Relaxed structures: I4/mmm TiAl3(001) on P4/nmm TmOI(001)

1 cell of TiAl3(001) on 1 of TmOI(001), with [010] along [100]; the film is strained by +1.0% and +1.0% in the plane and −0.4% along its normal. The learned potential PET-MAD placed the film on the substrate, for up to three pairs of terminations. DFT then relaxed up to 6 Å on each side of the interface, with the rest of the substrate held and the rest of the film rigid, and the same atoms of each slab alone.

The interface (9 Al, 4 I, 4 O, 3 Ti and 4 Tm atoms), relaxed in r2SCAN+rVV10:
24
Lattice="3.8527 0 0 0 3.8527 0 0 0 43.2" pbc="T T F"
I 1.925 3.851 7.229
Tm 0.001 1.924 9.149
O 1.927 1.925 10.264
O 0.001 3.851 10.264
Tm 1.926 0 11.376
I 0 1.926 13.268
I 1.926 0 16.506
Tm 3.849 1.926 18.411
O 1.922 1.926 19.473
O 3.849 3.852 19.473
Tm 1.922 3.852 20.533
I 3.846 1.924 22.428
Ti 3.831 1.923 25.375
Al 1.905 3.85 25.382
Al 1.904 1.923 27.482
Al 3.83 3.85 27.482
Al 3.83 1.923 29.606
Ti 1.904 3.849 29.633
Al 1.903 1.923 31.744
Al 3.832 3.849 31.744
Al 1.903 3.85 33.82
Ti 3.829 1.922 33.884
Al 1.9 1.925 35.906
Al 3.83 3.85 35.905

The strained slab of I4/mmm TiAl3(001) alone (9 Al and 3 Ti atoms), relaxed in r2SCAN+rVV10:
12
Lattice="3.8527 0 0 0 3.8527 0 0 0 24" pbc="T T F"
Al 1.908 3.845 6.694
Ti 3.834 1.918 6.792
Al 1.908 1.919 8.855
Al 3.834 3.845 8.855
Al 3.835 1.92 10.976
Ti 1.909 3.847 11.02
Al 1.908 1.921 13.129
Al 3.837 3.847 13.129
Al 1.907 3.848 15.204
Ti 3.834 1.92 15.269
Al 1.905 1.923 17.29
Al 3.834 3.848 17.29

The interface (9 Al, 4 I, 4 O, 3 Ti and 4 Tm atoms), relaxed in r2SCAN+rVV10:
24
Lattice="3.8527 0 0 0 3.8527 0 0 0 43.2" pbc="T T F"
I 1.925 3.851 6.787
Tm 0.001 1.924 8.707
O 1.927 1.925 9.822
O 0.001 3.851 9.822
Tm 1.926 0 10.934
I 0 1.926 12.827
I 1.926 0 16.064
Tm 0.003 1.926 17.964
O 1.929 1.925 19.023
O 0.003 3.852 19.023
Tm 1.929 3.852 20.081
I 0.005 1.924 21.981
Al 1.939 1.871 25.815
Al 0.013 3.798 25.815
Ti 0.012 1.872 27.797
Al 1.939 3.798 27.907
Al 1.939 1.871 29.953
Al 0.012 3.798 29.953
Al 0.012 1.872 32.119
Ti 1.939 3.797 32.054
Al 1.939 1.872 34.252
Al 0.012 3.799 34.252
Ti 0.011 1.869 36.29
Al 1.938 3.795 36.395

The strained slab of I4/mmm TiAl3(001) alone (9 Al and 3 Ti atoms), relaxed in r2SCAN+rVV10:
12
Lattice="3.8527 0 0 0 3.8527 0 0 0 24" pbc="T T F"
Al 1.938 1.871 6.718
Al 0.013 3.797 6.718
Ti 0.012 1.871 8.7
Al 1.938 3.797 8.805
Al 1.938 1.871 10.853
Al 0.011 3.797 10.853
Al 0.011 1.871 13.018
Ti 1.937 3.797 12.953
Al 1.937 1.872 15.15
Al 0.01 3.798 15.151
Ti 0.01 1.869 17.188
Al 1.937 3.795 17.293
